Relaxed structures from a DFT study of Y in place of Al at the 180° domain wall on (10-10) in wurtzite AlN

They can include metastable forms and reference structures, such as a clean host or a free molecule. Learned potentials proposed many of the starting structures, and made any amorphous part.

The defect with the wall at one place (Al107N108Y), relaxed in r2SCAN+rVV10:
216
Lattice="9.9454 0 0 0 9.3111 0 -0.0006 1.5534 24.2525" pbc="T T T"
N 2.726 2.241 0.939
Al 4.644 2.241 0.945
N 7.697 2.241 0.936
Al 9.616 2.241 0.939
N 2.726 5.347 0.939
Al 4.644 5.347 0.945
N 7.697 5.347 0.936
Al 9.616 5.347 0.939
N 2.726 8.449 0.94
Al 4.644 8.449 0.946
N 7.697 8.449 0.938
Al 9.616 8.449 0.943
N 0.255 0.691 1.804
Al 2.142 0.69 1.798
N 5.228 0.69 1.811
Al 7.114 0.69 1.798
N 0.256 3.794 1.796
Al 2.142 3.794 1.794
N 5.227 3.794 1.807
Al 7.113 3.794 1.794
N 0.255 6.897 1.804
Al 2.142 6.898 1.798
N 5.228 6.898 1.811
Al 7.114 6.898 1.798
N 2.732 0.691 3.595
Al 4.626 0.691 3.602
N 7.704 0.691 3.594
Al 9.599 0.692 3.593
N 2.734 3.794 3.588
Al 4.626 3.794 3.598
N 7.703 3.794 3.59
Al 9.597 3.794 3.581
N 2.732 6.897 3.595
Al 4.626 6.898 3.602
N 7.704 6.897 3.595
Al 9.599 6.896 3.594
N 0.245 2.25 4.468
Al 2.144 2.245 4.48
N 5.217 2.244 4.487
Al 7.114 2.244 4.482
N 0.245 5.338 4.468
Al 2.144 5.343 4.481
N 5.217 5.344 4.487
Al 7.114 5.344 4.482
N 0.246 8.45 4.473
Al 2.143 8.45 4.484
N 5.217 8.45 4.49
Al 7.116 8.45 4.485
N 2.732 2.248 6.27
Al 4.627 2.245 6.278
N 7.699 2.248 6.275
Al 9.595 2.258 6.252
N 2.732 5.34 6.271
Al 4.627 5.343 6.278
N 7.699 5.341 6.275
Al 9.595 5.33 6.252
N 2.727 8.45 6.28
Al 4.625 8.45 6.282
N 7.704 8.45 6.276
Al 9.603 8.45 6.261
N 0.241 0.716 7.114
N 0.241 6.873 7.114
Al 2.136 0.7 7.159
N 5.218 0.693 7.17
Al 7.112 0.692 7.164
N 0.241 3.794 7.171
Al 2.141 3.794 7.171
N 5.213 3.794 7.18
Al 7.11 3.794 7.175
Al 2.136 6.889 7.159
N 5.218 6.895 7.17
Al 7.112 6.896 7.164
N 2.74 0.719 8.947
Al 9.602 0.708 8.891
N 2.74 6.87 8.947
Al 9.602 6.881 8.891
Al 4.62 0.709 8.957
N 7.694 0.685 8.963
N 2.721 3.794 8.966
Al 4.623 3.794 8.973
N 7.703 3.794 8.969
Al 9.6 3.794 8.966
Al 4.62 6.88 8.957
N 7.694 6.903 8.963
N 0.329 8.45 9.591
Al 2.181 8.45 9.792
Al 7.036 8.45 9.835
N 0.228 2.232 9.869
Al 2.132 2.244 9.863
N 5.219 2.245 9.871
Al 7.112 2.241 9.858
Al 2.132 5.345 9.863
N 5.219 5.344 9.871
Al 7.112 5.348 9.858
N 0.228 5.357 9.869
N 5.146 8.45 9.851
N 2.747 2.269 11.648
N 2.747 5.32 11.647
N 7.694 2.232 11.66
Al 4.616 2.264 11.667
Al 9.59 2.283 11.686
Al 4.616 5.325 11.667
Al 9.59 5.306 11.686
N 7.694 5.357 11.66
Y 9.656 8.45 11.672
N 2.652 8.45 11.66
Al 4.591 8.45 11.672
N 7.459 8.45 11.656
Al 2.135 3.795 12.535
N 5.219 3.795 12.549
Al 7.13 3.795 12.537
Al 7.027 6.88 12.536
Al 7.027 10.021 12.536
N 0.219 3.795 12.551
Al 2.215 6.843 12.584
N 5.115 6.883 12.568
N 5.115 10.017 12.568
Al 2.215 10.057 12.584
N 0.334 0.911 12.674
N 0.334 6.677 12.674
Al 0.328 3.795 14.433
N 2.251 3.795 14.419
Al 5.324 3.795 14.43
N 7.244 3.795 14.414
Al 5.278 6.893 14.448
N 7.205 6.894 14.408
Al 5.278 10.008 14.448
N 7.205 10.007 14.408
Al 0.396 6.856 14.494
N 2.316 6.899 14.468
Al 0.396 10.045 14.494
N 2.316 10.002 14.468
Al 7.814 2.239 15.284
Al 2.853 2.261 15.309
N 4.736 2.259 15.313
N 9.7 2.259 15.341
Al 2.854 5.329 15.309
N 4.736 5.33 15.313
N 9.7 5.331 15.341
Al 7.814 5.351 15.284
Al 2.867 8.45 15.325
N 4.743 8.45 15.321
Al 7.81 8.45 15.263
N 9.713 8.45 15.283
N 2.253 2.249 17.102
Al 5.334 2.247 17.102
N 7.225 2.244 17.086
Al 0.357 2.254 17.118
Al 0.357 5.336 17.118
N 2.253 5.341 17.102
Al 5.334 5.343 17.102
N 7.225 5.346 17.086
Al 0.353 8.45 17.097
N 2.248 8.45 17.106
Al 5.343 8.45 17.103
N 7.237 8.45 17.076
Al 2.844 3.795 17.996
N 4.74 3.795 17.993
Al 7.812 3.795 17.981
N 9.708 3.795 18.008
Al 2.841 6.897 17.988
N 4.74 6.899 17.985
Al 7.816 6.898 17.976
N 9.712 6.899 17.987
Al 2.841 10.004 17.987
N 4.74 10.002 17.985
Al 7.816 10.003 17.976
N 9.712 10.002 17.986
Al 0.353 3.795 19.79
N 2.251 3.795 19.784
Al 5.327 3.795 19.782
N 7.223 3.795 19.774
Al 0.353 6.9 19.779
N 2.251 6.898 19.778
Al 5.327 6.899 19.777
N 7.224 6.899 19.769
Al 0.353 10.001 19.778
N 2.251 10.004 19.778
Al 5.327 10.003 19.776
N 7.224 10.002 19.768
Al 2.843 2.242 20.666
N 4.737 2.242 20.668
Al 7.815 2.242 20.659
N 9.709 2.24 20.67
Al 2.843 5.348 20.666
N 4.737 5.348 20.668
Al 7.815 5.348 20.659
N 9.709 5.35 20.67
Al 2.843 8.451 20.662
N 4.737 8.451 20.666
Al 7.815 8.451 20.657
N 9.709 8.451 20.666
N 7.214 2.242 22.45
N 7.213 5.348 22.45
N 7.214 8.451 22.448
Al 0.354 2.242 22.464
N 2.241 2.243 22.455
Al 5.327 2.243 22.464
Al 0.354 5.348 22.464
N 2.241 5.348 22.456
Al 5.327 5.348 22.464
Al 0.355 8.451 22.462
N 2.241 8.451 22.453
Al 5.327 8.451 22.462
Al 2.825 3.795 23.317
N 4.745 3.795 23.322
Al 7.796 3.795 23.313
N 9.715 3.795 23.318
Al 2.825 6.9 23.317
N 4.745 6.9 23.322
Al 7.796 6.9 23.313
N 9.715 6.901 23.319
Al 2.825 10.002 23.318
N 4.745 10.002 23.323
Al 7.797 10.002 23.315
N 9.716 10.002 23.321

The defect with the wall at one place (Al107N108Y), relaxed in r2SCAN+rVV10:
216
Lattice="9.9454 0 0 0 9.3111 0 -0.0006 1.5534 24.2525" pbc="T T T"
N 2.727 2.241 0.937
Al 4.645 2.241 0.943
N 7.698 2.241 0.937
Al 9.617 2.241 0.94
N 2.727 5.347 0.938
Al 4.645 5.347 0.944
N 7.697 5.347 0.938
Al 9.617 5.347 0.94
N 2.727 8.449 0.94
Al 4.645 8.449 0.945
N 7.698 8.449 0.939
Al 9.617 8.449 0.944
N 0.256 0.691 1.804
Al 2.143 0.69 1.798
N 5.229 0.69 1.81
Al 7.115 0.69 1.799
N 0.257 3.794 1.796
Al 2.144 3.794 1.793
N 5.229 3.794 1.806
Al 7.114 3.794 1.795
N 0.256 6.897 1.805
Al 2.143 6.898 1.798
N 5.229 6.898 1.81
Al 7.115 6.897 1.799
N 2.735 0.691 3.595
Al 4.629 0.691 3.601
N 7.707 0.691 3.596
Al 9.602 0.692 3.594
N 2.736 3.794 3.588
Al 4.629 3.794 3.597
N 7.705 3.794 3.59
Al 9.599 3.794 3.582
N 2.735 6.897 3.595
Al 4.628 6.897 3.602
N 7.707 6.897 3.596
Al 9.602 6.896 3.595
Al 2.147 2.246 4.48
N 5.221 2.244 4.487
Al 7.117 2.244 4.484
N 0.248 2.25 4.469
N 0.248 5.338 4.469
Al 2.147 5.342 4.481
N 5.221 5.344 4.487
Al 7.117 5.344 4.484
N 0.249 8.45 4.474
Al 2.146 8.45 4.484
N 5.22 8.45 4.49
Al 7.119 8.45 4.486
N 2.737 2.249 6.27
Al 4.631 2.246 6.277
N 7.703 2.248 6.277
Al 9.599 2.259 6.252
N 2.737 5.34 6.27
Al 4.631 5.343 6.277
N 7.703 5.34 6.277
Al 9.599 5.329 6.252
N 2.731 8.45 6.28
Al 4.63 8.45 6.281
N 7.709 8.45 6.278
Al 9.607 8.45 6.261
N 0.246 0.717 7.113
N 0.246 6.872 7.113
Al 2.141 0.7 7.16
N 5.223 0.693 7.169
Al 7.118 0.692 7.167
N 0.246 3.794 7.174
Al 2.146 3.794 7.172
N 5.218 3.794 7.181
Al 7.115 3.794 7.179
Al 2.141 6.888 7.159
N 5.223 6.895 7.169
Al 7.118 6.896 7.167
N 2.746 0.721 8.946
Al 9.606 0.709 8.89
N 2.746 6.868 8.946
Al 9.606 6.88 8.89
Al 4.626 0.71 8.955
N 7.7 0.685 8.967
N 2.727 3.794 8.967
Al 4.628 3.794 8.972
N 7.709 3.794 8.973
Al 9.604 3.794 8.97
Al 4.626 6.879 8.955
N 7.7 6.904 8.967
N 0.34 8.45 9.583
Al 2.193 8.45 9.793
N 5.15 8.45 9.848
Al 7.04 8.45 9.844
N 0.235 2.231 9.875
Al 2.141 2.244 9.867
N 5.226 2.245 9.87
Al 7.121 2.241 9.869
Al 2.141 5.344 9.867
N 5.226 5.343 9.87
Al 7.121 5.348 9.869
N 0.235 5.357 9.875
N 7.696 2.235 11.67
N 2.745 2.266 11.652
Al 4.625 2.26 11.661
Al 9.602 2.284 11.69
N 2.745 5.323 11.652
Al 4.625 5.329 11.661
Al 9.602 5.305 11.69
N 7.696 5.354 11.67
N 2.648 8.45 11.662
Al 4.609 8.45 11.667
N 7.46 8.45 11.663
Y 9.663 8.45 11.653
N 0.24 3.794 12.584
Al 2.131 3.795 12.563
N 5.223 3.795 12.572
Al 7.113 3.795 12.566
Al 2.189 6.843 12.6
N 5.147 6.882 12.58
Al 7.035 6.882 12.573
N 5.147 10.018 12.58
Al 7.035 10.018 12.573
Al 2.189 10.057 12.599
N 0.336 0.904 12.711
N 0.336 6.684 12.711
N 2.73 3.795 14.362
Al 4.623 3.795 14.371
N 7.713 3.795 14.357
Al 9.602 3.795 14.389
N 2.749 6.894 14.399
Al 4.621 6.894 14.396
N 7.705 6.894 14.351
Al 9.601 6.852 14.428
N 2.749 10.007 14.399
Al 4.621 10.007 14.396
N 7.705 10.007 14.351
Al 9.601 10.049 14.428
N 5.213 2.25 15.241
Al 7.129 2.248 15.233
N 5.213 5.34 15.241
Al 7.129 5.341 15.233
N 0.222 8.45 15.24
Al 2.148 8.45 15.239
N 5.221 8.45 15.236
Al 7.137 8.45 15.226
Al 2.144 2.249 15.251
N 0.225 2.27 15.3
N 0.225 5.32 15.3
Al 2.144 5.34 15.251
N 2.263 2.247 17.128
Al 5.312 2.245 17.119
N 7.232 2.244 17.111
N 2.263 5.343 17.128
Al 5.312 5.345 17.119
N 7.232 5.346 17.111
Al 0.334 8.45 17.125
N 2.251 8.45 17.116
Al 5.319 8.45 17.115
N 7.239 8.45 17.106
Al 0.343 2.253 17.155
Al 0.343 5.337 17.155
Al 2.847 3.795 17.986
N 4.732 3.795 17.989
Al 7.812 3.795 17.978
N 9.697 3.795 18.019
Al 2.842 6.901 17.976
N 4.73 6.901 17.981
Al 7.814 6.898 17.973
N 9.7 6.9 17.995
Al 2.842 10 17.975
N 4.73 10 17.981
Al 7.814 10.003 17.973
N 9.7 10.001 17.994
Al 0.354 3.795 19.799
N 2.25 3.795 19.782
Al 5.327 3.795 19.782
N 7.22 3.795 19.775
Al 0.354 6.901 19.786
N 2.25 6.9 19.774
Al 5.326 6.899 19.777
N 7.221 6.899 19.77
Al 0.354 10.001 19.785
N 2.25 10.002 19.774
Al 5.326 10.002 19.777
N 7.221 10.002 19.77
Al 2.84 2.241 20.661
N 4.735 2.242 20.665
Al 7.812 2.242 20.658
N 9.707 2.24 20.672
Al 2.841 5.349 20.661
N 4.735 5.348 20.665
Al 7.812 5.348 20.658
N 9.707 5.35 20.672
Al 2.84 8.451 20.659
N 4.736 8.451 20.663
Al 7.812 8.451 20.657
N 9.707 8.451 20.669
N 7.213 8.451 22.45
Al 0.354 2.241 22.466
N 2.241 2.242 22.453
Al 5.327 2.242 22.462
N 7.213 2.242 22.451
Al 0.354 5.349 22.466
N 2.241 5.348 22.454
Al 5.327 5.348 22.462
N 7.213 5.348 22.451
Al 0.354 8.451 22.464
N 2.241 8.451 22.452
Al 5.327 8.451 22.461
Al 2.825 3.795 23.315
N 4.744 3.795 23.32
Al 7.796 3.795 23.314
N 9.715 3.795 23.319
Al 2.825 6.9 23.315
N 4.744 6.9 23.32
Al 7.796 6.9 23.314
N 9.715 6.9 23.32
Al 2.825 10.002 23.317
N 4.744 10.002 23.322
Al 7.796 10.002 23.316
N 9.716 10.002 23.323
